Relaxed structures from a DFT study of these cases:
- HfCl4 adsorbed on a full inhibitor layer of acetylacetone (enol) (bound by Hacac + OH* → C5H7O2* + H2O; 2.8 per nm²) on wurtzite CoO(0001) with 5.7 bridging OH per nm² (a model of cobalt's native oxide)
- the reaction HfCl4 → HfCl3* + Cl* at a full inhibitor layer of acetylacetone (enol) (bound by Hacac + OH* → C5H7O2* + H2O; 2.8 per nm²) on wurtzite CoO(0001) with 5.7 bridging OH per nm² (a model of cobalt's native oxide)
- the reaction [C5H7O2]* + HfCl4 → Cl* + [C5H7O2]HfCl3* at a full inhibitor layer of acetylacetone (enol) (bound by Hacac + OH* → C5H7O2* + H2O; 2.8 per nm²) on wurtzite CoO(0001) with 5.7 bridging OH per nm² (a model of cobalt's native oxide)
- the reaction O-H* + HfCl4 → O-HfCl3* + HCl at a full inhibitor layer of acetylacetone (enol) (bound by Hacac + OH* → C5H7O2* + H2O; 2.8 per nm²) on wurtzite CoO(0001) with 5.7 bridging OH per nm² (a model of cobalt's native oxide)
- HfCl4 adsorbed on a full inhibitor layer of acetylacetone (enol) (bound by Hacac + OH* → C5H7O2* + H2O; 2.8 per nm²), less one molecule per cell, on wurtzite CoO(0001) with 5.7 bridging OH per nm² (a model of cobalt's native oxide)
- the reaction HfCl4 → HfCl3* + Cl* at a full inhibitor layer of acetylacetone (enol) (bound by Hacac + OH* → C5H7O2* + H2O; 2.8 per nm²), less one molecule per cell, on wurtzite CoO(0001) with 5.7 bridging OH per nm² (a model of cobalt's native oxide)
- the reaction O-H* + HfCl4 → O-HfCl3* + HCl at a full inhibitor layer of acetylacetone (enol) (bound by Hacac + OH* → C5H7O2* + H2O; 2.8 per nm²), less one molecule per cell, on wurtzite CoO(0001) with 5.7 bridging OH per nm² (a model of cobalt's native oxide)
- the reaction [C5H7O2]* + HfCl4 → Cl* + [C5H7O2]HfCl3* at a full inhibitor layer of acetylacetone (enol) (bound by Hacac + OH* → C5H7O2* + H2O; 2.8 per nm²), less one molecule per cell, on wurtzite CoO(0001) with 5.7 bridging OH per nm² (a model of cobalt's native oxide)

They can include metastable forms and reference structures, such as a clean host or a free molecule. Learned potentials proposed many of the starting structures, and made any amorphous part.

A slab (C20Co48H40O60), relaxed in r2SCAN+rVV10 with the first 40 atoms held:
168
Lattice="12.7368 0 0 -6.3684 11.0304 0 0 0 25" pbc="T T F"
H 1.754 0.906 6.001
H 8.122 0.905 6.001
H 0.161 3.662 6
H 6.529 3.664 6.001
H -1.429 6.42 6.001
H 4.937 6.42 6.001
H -3.023 9.176 6.001
H 3.343 9.177 6.001
O 1.616 0.841 6.953
O 7.983 0.842 6.953
O 4.662 0.851 7.036
O 11.029 0.853 7.035
O 0.023 3.599 6.952
O 3.07 3.609 7.035
O 6.391 3.6 6.953
O 9.437 3.61 7.036
O -1.568 6.356 6.953
O 1.477 6.366 7.035
O 4.799 6.357 6.953
O 7.845 6.368 7.035
O -3.161 9.113 6.953
O -0.115 9.124 7.035
O 3.206 9.114 6.953
O 6.253 9.125 7.036
Co -0.131 1.685 7.573
Co 6.237 1.686 7.574
Co -1.722 4.443 7.574
Co 4.645 4.444 7.574
Co -3.314 7.199 7.574
Co 3.053 7.201 7.574
Co -4.906 9.958 7.574
Co 1.461 9.959 7.574
Co 3.227 1.888 7.74
Co 9.595 1.89 7.74
Co 1.635 4.645 7.739
Co 8.002 4.647 7.74
Co 0.044 7.403 7.741
Co 6.411 7.405 7.739
Co -1.549 10.16 7.74
Co 4.818 10.162 7.739
O -0.049 1.87 9.525
O -1.668 4.594 9.518
O 4.743 4.558 9.516
O 3.147 7.343 9.532
O -3.264 7.398 9.511
O 1.535 10.116 9.519
O -4.826 10.182 9.508
O 6.308 1.806 9.555
O 3.246 1.782 9.695
O 9.536 1.881 9.699
O 1.614 4.549 9.693
O 7.913 4.627 9.708
O 0.035 7.277 9.68
O 6.341 7.392 9.687
O -1.554 10.126 9.687
O 4.71 10.147 9.679
Co -1.672 6.443 10.109
Co -3.229 9.25 10.118
Co 7.915 0.914 10.206
Co 1.551 0.988 10.202
Co 6.301 3.635 10.229
Co -0.071 3.706 10.207
Co 4.727 6.385 10.153
Co 3.099 9.183 10.192
Co 11.138 0.967 10.345
Co 7.939 6.485 10.341
Co 0.008 9.143 10.294
Co 6.344 9.272 10.255
Co 3.214 3.621 10.358
Co 9.521 3.723 10.385
Co 1.633 6.382 10.369
Co 4.796 0.896 10.496
O -1.769 6.494 12.023
O -3.211 9.325 12.04
O 8.022 0.829 12.135
O 1.539 1.044 12.133
O -0.137 3.777 12.131
O 4.83 6.265 12.079
O 3.101 9.121 12.128
O 6.328 3.553 12.185
O 0.013 8.962 12.234
O 6.339 9.347 12.22
O 11.149 0.919 12.304
O 3.258 3.555 12.287
O 7.9 6.586 12.342
O 9.456 3.8 12.351
O 1.707 6.318 12.365
O 4.813 0.808 12.492
Co -4.769 10.24 12.649
Co 6.205 7.468 12.718
Co 7.815 4.683 12.808
Co -0.038 7.094 12.787
Co 3.324 7.316 12.757
Co -3.198 7.542 12.766
Co 6.465 1.744 12.873
Co -0.043 1.963 12.882
Co 1.602 4.423 12.919
Co -1.645 4.754 12.896
Co 1.538 10.026 12.862
Co 9.508 1.829 12.992
Co 4.805 4.497 12.996
Co -1.552 9.908 13.029
Co 4.65 10.108 12.958
Co 3.093 1.763 13.23
O 4.749 8.2 14.005
O 1.336 2.801 14.118
O 6.477 5.06 14.343
O -0.559 5.791 14.287
O -2.157 8.332 14.311
O 3.127 10.708 14.322
O 7.944 2.254 14.356
O 10.824 2.594 14.405
O 0.289 10.397 14.428
O -3.881 10.881 14.363
O 3.669 5.141 14.549
H -1.139 6.398 14.772
H 4.843 7.921 14.922
H -2.748 8.797 14.911
O 3.886 2.137 15.095
H 1.264 2.894 15.07
H 8.278 6.728 15.296
H 6.83 9.539 15.254
C 6.432 5.697 15.451
C 8.078 2.567 15.587
C 10.579 2.893 15.617
C 3.931 5.749 15.624
C 3.013 10.564 15.586
C -4.297 10.913 15.575
C 0.523 10.291 15.675
H 5.962 2.691 15.785
H 11.391 0.176 15.885
H -0.481 4.132 15.952
C 7.749 6.11 16.032
H 2.481 7.261 15.977
C -5.156 9.765 16.018
C 5.236 6.012 16.109
H -4.53 8.873 16.118
C 3.346 1.919 16.21
C 9.302 2.873 16.201
H 8.375 5.226 16.185
H 1.887 5.632 16.24
C 1.8 10.361 16.253
H -1.471 10.747 16.26
C 6.838 2.596 16.423
C 2.751 6.281 16.391
H -1.031 9.052 16.391
C 4.28 10.588 16.391
C 2.427 0.875 16.479
H -0.273 2.458 16.507
C -0.979 3.295 16.456
H 4.683 9.573 16.458
C -0.668 10.07 16.558
H 6.76 1.656 16.978
H 4.278 3.669 17.048
H 7.646 6.657 16.968
H -5.64 9.95 16.976
H 5.315 6.521 17.062
H 6.864 3.407 17.153
H 9.25 3.119 17.255
H 1.851 10.265 17.33
C 3.709 2.806 17.379
H 4.113 10.956 17.403
H 2.04 0.8 17.488
H -1.263 3.583 17.467
H 2.963 6.408 17.453
H -0.438 10.205 17.615
H 2.806 3.134 17.899
H 4.307 2.244 18.102

A slab (C20Cl4Co48H40HfO60), relaxed in r2SCAN+rVV10 with the first 40 atoms held:
173
Lattice="12.7368 0 0 -6.3684 11.0304 0 0 0 27.5" pbc="T T F"
H 1.754 0.906 6
H 8.122 0.905 6.001
H 0.161 3.662 6
H 6.529 3.664 6.001
H -1.429 6.42 6.001
H 4.937 6.42 6
H -3.023 9.176 6.001
H 3.343 9.177 6.001
O 1.616 0.841 6.953
O 7.983 0.842 6.953
O 4.662 0.851 7.036
O 11.029 0.853 7.035
O 0.023 3.599 6.952
O 3.07 3.609 7.035
O 6.391 3.6 6.953
O 9.437 3.61 7.036
O -1.568 6.356 6.953
O 1.477 6.366 7.035
O 4.799 6.357 6.953
O 7.845 6.368 7.035
O -3.161 9.113 6.953
O -0.115 9.124 7.035
O 3.206 9.114 6.953
O 6.253 9.125 7.036
Co -0.131 1.685 7.573
Co 6.237 1.686 7.574
Co -1.722 4.443 7.574
Co 4.645 4.444 7.574
Co -3.314 7.199 7.574
Co 3.053 7.201 7.574
Co -4.906 9.958 7.574
Co 1.461 9.959 7.574
Co 3.227 1.888 7.74
Co 9.595 1.89 7.74
Co 1.635 4.645 7.739
Co 8.002 4.647 7.74
Co 0.044 7.403 7.741
Co 6.411 7.405 7.739
Co -1.549 10.16 7.74
Co 4.818 10.162 7.739
O -0.056 1.817 9.545
O 6.332 1.832 9.546
O -1.691 4.619 9.522
O 4.679 4.608 9.525
O 3.106 7.352 9.532
O 1.556 10.117 9.518
O -4.71 10.156 9.5
O -3.249 7.333 9.56
O 3.206 1.79 9.677
O 9.54 1.814 9.694
O 1.565 4.54 9.66
O 7.826 4.63 9.664
O -0.059 7.325 9.703
O 6.31 7.33 9.672
O -1.554 10.106 9.71
O 4.768 10.149 9.674
Co 6.418 9.225 10.136
Co 1.555 0.939 10.233
Co 7.905 0.895 10.245
Co -0.096 3.676 10.151
Co 6.232 3.669 10.228
Co 9.441 3.697 10.218
Co 4.679 6.419 10.227
Co -3.19 9.172 10.215
Co 3.137 9.2 10.174
Co 3.161 3.633 10.325
Co -1.683 6.416 10.29
Co 1.556 6.383 10.296
Co 4.79 0.924 10.395
Co 11.134 0.943 10.413
Co 7.906 6.453 10.37
Co 0.047 9.178 10.35
O 6.587 9.252 12.041
O 9.239 3.735 12.131
O -0.17 3.75 12.071
O 3.265 9.22 12.091
O 7.941 0.812 12.187
O 1.565 0.943 12.174
O 3.135 3.526 12.239
O 6.167 3.626 12.17
O 1.574 6.234 12.239
O 4.737 6.407 12.175
O -3.071 9.119 12.179
O -1.643 6.373 12.281
O 0.193 9.135 12.317
O 4.748 0.904 12.381
O 11.107 0.916 12.413
O 7.855 6.465 12.351
Co -1.803 4.5 12.698
Co 3.131 7.346 12.696
Co 6.39 1.821 12.781
Co -0.011 1.929 12.812
Co 6.236 7.471 12.85
Co -1.46 10.036 12.785
Co 4.903 10.006 12.787
Co -4.636 10.135 12.756
Co 7.686 4.614 12.943
Co -3.221 7.331 12.896
Co 0.071 7.253 12.865
Co 9.419 1.873 13.001
Co 1.52 4.38 13.016
Co 4.629 4.579 12.961
Co 1.78 10.087 13.066
Co 3.077 1.781 13.156
O 7.754 2.605 14.208
O 0.895 2.93 14.225
O 5.371 8.648 14.175
O 10.447 3.275 14.304
O 3.207 5.014 14.332
O 6.113 5.198 14.382
O -4.209 10.807 14.533
O 9.028 0.109 14.623
Cl 2.354 8.134 14.686
H 4.638 8.315 14.713
H -1.149 6.556 14.814
O -0.438 7.212 14.783
O -1.362 10.11 14.769
H 11.284 1.26 14.945
H 1.263 2.549 15.031
H -1.922 10.853 15.037
O 3.668 2.036 15.075
Cl -3.245 7.52 15.236
H 5.297 10.631 15.372
C 7.875 2.611 15.494
C 10.219 3.453 15.554
C 3.34 5.366 15.551
C 5.854 5.552 15.594
C 9.669 0.063 15.718
C 11.102 0.485 15.686
H 6.807 9.218 15.652
C -4.647 10.94 15.723
H -0.81 4.708 15.812
H 5.8 2.552 15.854
H 1.305 5.883 15.859
H 6.622 1.024 16.061
H 7.938 5.478 16.09
C 4.572 5.689 16.135
C 3.115 1.888 16.217
C 9.017 3.065 16.157
Hf -0.953 8.661 16.172
C 6.71 2.101 16.252
C -1.413 4.006 16.386
C 2.103 5.36 16.385
C -5.371 9.809 16.378
C 2.036 1.035 16.496
H 1.774 4.326 16.526
C 7.002 5.824 16.514
O 0.728 9.685 16.548
H -0.737 3.183 16.647
H 11.475 0.796 16.66
H 7.085 6.901 16.678
H -4.606 9.174 16.828
C 2.831 10.654 16.983
H 4.272 3.467 17.135
H 8.963 3.13 17.235
H 4.538 5.988 17.175
H 6.718 10.159 17.18
H 6.792 2.267 17.325
H -1.766 4.48 17.298
C 3.715 2.577 17.412
H 2.248 5.821 17.36
C 1.661 10.032 17.372
H 1.692 1.022 17.522
H 6.838 5.356 17.487
Cl -2.225 9.929 17.798
H 3.531 10.825 17.791
H 4.39 1.865 17.897
Cl -0.631 6.979 17.908
H 2.944 2.83 18.139
C 1.424 9.715 18.81
H 1.337 8.632 18.93
H 0.455 10.123 19.112
H 2.211 10.1 19.453

A slab (C15Cl4Co48H34HfO59), relaxed in r2SCAN+rVV10 with the first 40 atoms held:
161
Lattice="12.7368 0 0 -6.3684 11.0304 0 0 0 25" pbc="T T F"
H 1.754 0.906 6.001
H 8.122 0.905 6.001
H 0.161 3.662 6
H 6.529 3.664 6.001
H -1.429 6.42 6.001
H 4.937 6.42 6.001
H -3.023 9.176 6.001
H 3.343 9.177 6.001
O 1.616 0.841 6.953
O 7.983 0.842 6.953
O 4.662 0.851 7.036
O 11.029 0.853 7.035
O 0.023 3.599 6.952
O 3.07 3.609 7.035
O 6.391 3.6 6.953
O 9.437 3.61 7.036
O -1.568 6.356 6.953
O 1.477 6.366 7.035
O 4.799 6.357 6.953
O 7.845 6.368 7.035
O -3.161 9.113 6.953
O -0.115 9.124 7.035
O 3.206 9.114 6.953
O 6.253 9.125 7.036
Co -0.131 1.685 7.573
Co 6.237 1.686 7.574
Co -1.722 4.443 7.574
Co 4.645 4.444 7.574
Co -3.314 7.199 7.574
Co 3.053 7.201 7.574
Co -4.906 9.958 7.574
Co 1.461 9.959 7.574
Co 3.227 1.888 7.74
Co 9.595 1.89 7.74
Co 1.635 4.645 7.739
Co 8.002 4.647 7.74
Co 0.044 7.403 7.741
Co 6.411 7.405 7.739
Co -1.549 10.16 7.74
Co 4.818 10.162 7.739
O 6.426 1.846 9.522
O -0.053 1.851 9.529
O 4.715 4.54 9.515
O -1.678 4.608 9.534
O 3.11 7.331 9.532
O -3.25 7.379 9.537
O -4.823 10.118 9.523
O 1.535 10.13 9.521
O 3.168 1.806 9.675
O 9.547 1.873 9.717
O 1.56 4.593 9.68
O 7.933 4.626 9.706
O 0.023 7.281 9.689
O 6.326 7.345 9.674
O -1.603 10.09 9.68
O 4.695 10.152 9.671
Co 4.693 6.381 10.145
Co 1.513 0.923 10.201
Co 4.827 0.944 10.209
Co -0.081 3.694 10.209
Co 6.307 3.673 10.214
Co -1.66 6.444 10.184
Co -3.251 9.205 10.206
Co 3.091 9.171 10.193
Co 6.304 9.223 10.23
Co 7.963 0.892 10.295
Co 3.14 3.668 10.323
Co 0.011 9.146 10.272
Co 11.14 0.957 10.385
Co 9.523 3.711 10.409
Co 1.605 6.395 10.445
Co 7.929 6.474 10.351
O 1.582 0.875 12.148
O -0.115 3.698 12.124
O 4.784 6.231 12.057
O -1.69 6.518 12.129
O 3.125 9.09 12.111
O 8.085 0.748 12.247
O 4.929 0.97 12.165
O 6.282 3.616 12.159
O -0.02 9.069 12.207
O 6.263 9.218 12.168
O -3.189 9.275 12.179
O 11.175 0.915 12.346
O 3.073 3.567 12.254
O 7.907 6.564 12.343
O 9.441 3.785 12.384
O 1.678 6.321 12.414
Co -4.852 10.09 12.709
Co -1.535 10.153 12.714
Co 3.247 1.727 12.764
Co 6.544 1.817 12.786
Co 0.04 1.904 12.834
Co -1.619 4.708 12.834
Co 3.299 7.286 12.784
Co 6.176 7.36 12.824
Co 4.67 4.487 12.938
Co 7.785 4.68 12.858
Co -3.19 7.454 12.854
Co 4.648 10.058 12.929
Co -0.002 7.242 12.972
Co 1.598 9.959 12.994
Co 9.551 1.83 13.109
Co 1.489 4.43 13.224
O -0.246 5.494 14.145
O 4.712 8.073 14.057
O 7.756 2.314 14.321
O 6.273 5.203 14.255
O 1.074 2.686 14.38
O 3.221 10.665 14.381
O 3.442 4.813 14.533
O 1.074 8.777 14.572
O -1.21 10.576 14.642
O 3.155 1.164 14.703
O 10.541 2.624 14.689
H 2.316 1.69 14.874
H -0.546 9.936 14.943
H 0.43 2.952 15.046
H -0.518 5.75 15.031
H 4.674 7.883 15
Cl -5.193 9.705 14.989
Cl -2.542 7.882 15.087
C 6.182 5.472 15.511
H 5.585 2.432 15.621
C 7.722 2.401 15.602
C 3.409 10.312 15.599
H 11.568 0.462 15.673
C 3.748 4.911 15.766
H 8.292 5.389 15.811
C 1.562 8.637 15.756
Hf -2.941 10.507 15.767
C 10.165 2.851 15.881
H 7.59 6.993 15.916
H 1.168 6.596 16.031
C 4.999 5.35 16.243
C 7.429 5.944 16.183
C 6.414 2.151 16.275
C 2.596 9.403 16.289
C 4.609 10.849 16.321
C 8.854 2.699 16.365
H -1.029 4.202 16.442
H 1.718 4.577 16.35
H 6.322 1.077 16.469
C 0.974 7.529 16.566
H -0.108 7.662 16.635
H 5.241 10.032 16.674
C -1.501 3.298 16.839
C 2.721 4.462 16.759
H -0.723 2.532 16.915
H 2.868 3.39 16.941
H 10.657 0.377 17.203
H 6.335 2.668 17.23
H 5.083 5.487 17.313
H 7.379 5.866 17.268
H 2.871 9.198 17.315
H 8.702 2.835 17.427
Cl 2.164 0.644 17.492
H 1.397 7.47 17.566
Cl -1.412 9.955 17.57
H 2.809 4.979 17.714
H -1.886 3.512 17.834

A slab (C15Co48H34O59), relaxed in r2SCAN+rVV10 with the first 40 atoms held:
156
Lattice="12.7368 0 0 -6.3684 11.0304 0 0 0 25" pbc="T T F"
H 1.754 0.906 6.001
H 8.122 0.905 6.001
H 0.161 3.662 6
H 6.529 3.664 6.001
H -1.429 6.42 6.001
H 4.937 6.42 6.001
H -3.023 9.176 6.001
H 3.343 9.177 6.001
O 1.616 0.841 6.953
O 7.983 0.842 6.953
O 4.662 0.851 7.036
O 11.029 0.853 7.035
O 0.023 3.599 6.952
O 3.07 3.609 7.035
O 6.391 3.6 6.953
O 9.437 3.61 7.036
O -1.568 6.356 6.953
O 1.477 6.366 7.035
O 4.799 6.357 6.953
O 7.845 6.368 7.035
O -3.161 9.113 6.953
O -0.115 9.124 7.035
O 3.206 9.114 6.953
O 6.253 9.125 7.036
Co -0.131 1.685 7.573
Co 6.237 1.686 7.574
Co -1.722 4.443 7.574
Co 4.645 4.444 7.574
Co -3.314 7.199 7.574
Co 3.053 7.201 7.574
Co -4.906 9.958 7.574
Co 1.461 9.959 7.574
Co 3.227 1.888 7.74
Co 9.595 1.89 7.74
Co 1.635 4.645 7.739
Co 8.002 4.647 7.74
Co 0.044 7.403 7.741
Co 6.411 7.405 7.739
Co -1.549 10.16 7.74
Co 4.818 10.162 7.739
O 6.357 1.808 9.545
O -0.075 1.908 9.508
O -1.684 4.623 9.516
O 4.736 4.558 9.518
O 3.146 7.338 9.538
O -3.263 7.404 9.512
O 1.545 10.105 9.522
O -4.844 10.183 9.501
O 3.246 1.765 9.689
O 9.536 1.886 9.7
O 1.615 4.557 9.696
O 7.914 4.641 9.704
O 0.045 7.266 9.688
O 6.331 7.404 9.694
O -1.56 10.071 9.683
O 4.729 10.16 9.691
Co 1.511 0.994 10.146
Co -1.675 6.464 10.14
Co -3.265 9.25 10.141
Co 7.948 0.892 10.232
Co 6.309 3.647 10.207
Co -0.089 3.735 10.197
Co 4.728 6.389 10.17
Co 3.119 9.183 10.196
Co 3.204 3.617 10.329
Co 7.937 6.5 10.345
Co 0.028 9.127 10.307
Co 6.352 9.277 10.309
Co 4.834 0.865 10.386
Co 11.142 0.988 10.364
Co 9.519 3.73 10.381
Co 1.64 6.382 10.401
O 1.441 1.092 12.06
O -0.152 3.832 12.114
O 4.84 6.228 12.099
O -1.775 6.535 12.058
O 3.15 9.118 12.132
O -3.316 9.356 12.055
O 8.085 0.77 12.166
O 6.338 3.561 12.157
O 11.174 0.998 12.32
O 3.257 3.475 12.28
O 9.459 3.798 12.34
O 7.903 6.595 12.34
O 0.053 8.975 12.253
O 6.383 9.356 12.278
O 4.922 0.746 12.387
O 1.734 6.289 12.406
Co 6.209 7.468 12.746
Co 3.189 1.611 12.837
Co 6.519 1.745 12.793
Co 7.828 4.692 12.807
Co -0.028 7.104 12.822
Co 3.346 7.308 12.769
Co -3.219 7.571 12.816
Co -4.788 10.347 12.828
Co -0.033 2.043 12.916
Co 1.6 4.367 12.925
Co -1.668 4.776 12.909
Co -1.582 9.86 12.918
Co 4.688 10.147 12.906
Co 4.802 4.465 12.975
Co 1.602 9.996 12.95
Co 9.511 1.839 13.052
O 4.749 8.117 14.037
O 2.576 0.327 14.24
O 7.769 2.219 14.307
O 1.006 3.06 14.304
O -0.641 5.867 14.277
O -2.275 8.56 14.269
O 3.315 10.738 14.327
O 6.576 5.024 14.368
O 10.519 2.69 14.592
O 3.818 4.744 14.682
O 0.63 9.998 14.686
H 1.673 2.563 14.792
H -0.005 5.365 14.801
H -1.656 8.036 14.792
H -3.196 10.841 14.794
H 4.8 7.789 14.941
H 8.094 7.101 15.294
C 6.516 5.682 15.459
C 7.74 2.429 15.57
C 3.395 10.524 15.587
C 4.045 5.426 15.728
H 11.569 0.589 15.845
H 5.694 2.952 15.789
C 10.167 2.981 15.775
H 8.582 5.54 15.938
H 2.294 6.597 15.948
C 1.005 9.889 15.893
H 5.396 9.877 15.878
H 6.044 1.246 16.02
C 7.788 6.29 15.966
C 6.41 2.254 16.233
C 5.313 5.865 16.159
C 4.748 10.694 16.211
C 8.867 2.813 16.297
H -0.528 3.216 16.34
C 2.306 10.131 16.368
H -1.516 4.662 16.512
C 2.825 5.821 16.514
H 2.151 4.964 16.592
H -1.016 9.838 16.587
C -1.508 3.575 16.657
H -0.136 8.333 16.784
C -0.047 9.422 16.864
H 7.689 6.69 16.974
H 5.358 6.416 17.09
H 6.45 2.411 17.31
H 4.711 10.7 17.299
H 8.73 3.013 17.351
H 2.478 9.999 17.428
H 3.061 6.211 17.502
H -1.685 3.37 17.713
H 0.195 9.67 17.897

A slab (C15Co48H34O59), relaxed in r2SCAN+rVV10 with the first 40 atoms held:
156
Lattice="12.7368 0 0 -6.3684 11.0304 0 0 0 25" pbc="T T F"
H 1.754 0.906 6.001
H 8.122 0.905 6.001
H 0.161 3.662 6
H 6.529 3.664 6.001
H -1.429 6.42 6.001
H 4.937 6.42 6.001
H -3.023 9.176 6.001
H 3.343 9.177 6.001
O 1.616 0.841 6.953
O 7.983 0.842 6.953
O 4.662 0.851 7.036
O 11.029 0.853 7.035
O 0.023 3.599 6.952
O 3.07 3.609 7.035
O 6.391 3.6 6.953
O 9.437 3.61 7.036
O -1.568 6.356 6.953
O 1.477 6.366 7.035
O 4.799 6.357 6.953
O 7.845 6.368 7.035
O -3.161 9.113 6.953
O -0.115 9.124 7.035
O 3.206 9.114 6.953
O 6.253 9.125 7.036
Co -0.131 1.685 7.573
Co 6.237 1.686 7.574
Co -1.722 4.443 7.574
Co 4.645 4.444 7.574
Co -3.314 7.199 7.574
Co 3.053 7.201 7.574
Co -4.906 9.958 7.574
Co 1.461 9.959 7.574
Co 3.227 1.888 7.74
Co 9.595 1.89 7.74
Co 1.635 4.645 7.739
Co 8.002 4.647 7.74
Co 0.044 7.403 7.741
Co 6.411 7.405 7.739
Co -1.549 10.16 7.74
Co 4.818 10.162 7.739
O 6.377 1.799 9.545
O -0.075 1.915 9.503
O 4.742 4.544 9.517
O -1.692 4.638 9.517
O 3.125 7.296 9.545
O -3.25 7.385 9.52
O 1.572 10.103 9.515
O -4.853 10.169 9.504
O 3.228 1.786 9.685
O 9.525 1.885 9.705
O 1.611 4.593 9.702
O 7.925 4.639 9.707
O 0.06 7.282 9.683
O 6.331 7.395 9.7
O -1.586 10.08 9.676
O 4.747 10.155 9.688
Co 1.507 0.984 10.128
Co -3.274 9.235 10.136
Co 6.318 3.641 10.2
Co -0.087 3.751 10.17
Co 4.722 6.376 10.169
Co -1.64 6.475 10.166
Co 3.138 9.147 10.165
Co 4.824 0.883 10.348
Co 7.955 0.871 10.26
Co 11.138 0.987 10.342
Co 3.19 3.639 10.333
Co 0.026 9.14 10.28
Co 6.352 9.26 10.333
Co 9.527 3.727 10.388
Co 7.939 6.495 10.351
Co 1.608 6.401 10.49
O 1.432 1.071 12.042
O 6.356 3.54 12.148
O -0.157 3.836 12.088
O 4.837 6.181 12.092
O -1.661 6.595 12.077
O 3.228 9.038 12.084
O -3.344 9.329 12.061
O 8.096 0.723 12.207
O 0.027 9.106 12.196
O 4.869 0.813 12.345
O 11.153 0.989 12.303
O 3.205 3.515 12.283
O 6.379 9.317 12.312
O 9.495 3.784 12.362
O 7.911 6.578 12.354
O 1.642 6.339 12.503
Co 6.514 1.716 12.765
Co -0.048 2.044 12.845
Co 7.853 4.665 12.806
Co 3.341 7.235 12.82
Co 6.191 7.421 12.777
Co -3.192 7.541 12.754
Co -1.611 9.946 12.805
Co 4.686 10.131 12.831
Co -4.801 10.349 12.829
Co 3.144 1.662 12.85
Co 1.551 4.407 12.947
Co -1.641 4.838 12.85
Co 1.668 9.92 12.921
Co 4.807 4.426 12.968
Co 9.523 1.846 13.058
Co -0.062 7.319 13.213
O 4.764 7.939 14.125
O -1.93 8.38 14.147
O 2.708 0.206 14.241
O 7.705 2.133 14.322
O 1.067 2.912 14.29
O 3.308 10.535 14.311
O 6.647 4.943 14.383
O -0.638 5.673 14.394
O 1.17 8.7 14.49
O 10.439 2.518 14.715
O 3.927 4.591 14.733
H 2.179 0.717 14.868
H 0.47 3.372 14.893
H -2.292 8.774 14.948
H -1.256 6.134 14.974
H 4.824 7.482 14.973
H 8.171 6.97 15.293
C 6.607 5.553 15.501
C 3.454 10.227 15.541
C 7.628 2.282 15.587
H 11.541 0.454 15.688
H 5.541 2.677 15.672
C 1.44 8.777 15.738
C 4.168 5.166 15.835
C 10.05 2.78 15.891
H 5.992 1.019 16.043
H 8.675 5.423 15.967
C 7.881 6.174 15.99
H 5.451 9.776 16.042
C 6.28 2.065 16.197
H 2.124 5.625 16.162
C 5.423 5.664 16.244
C 4.754 10.609 16.185
H 0.393 6.993 16.252
C 2.501 9.511 16.278
C 8.734 2.625 16.37
H -1.169 4.179 16.374
C 0.535 8.001 16.649
H -0.448 8.48 16.643
C -1.623 3.291 16.826
C 2.985 5.303 16.75
H -0.83 2.543 16.919
H 7.791 6.589 16.993
H 2.738 4.315 17.15
H 5.477 6.155 17.207
H 6.257 2.292 17.262
H 2.664 9.426 17.345
H 4.646 10.789 17.255
H 8.563 2.798 17.424
H 3.161 5.99 17.577
H 0.905 7.959 17.672
H -2.007 3.533 17.816
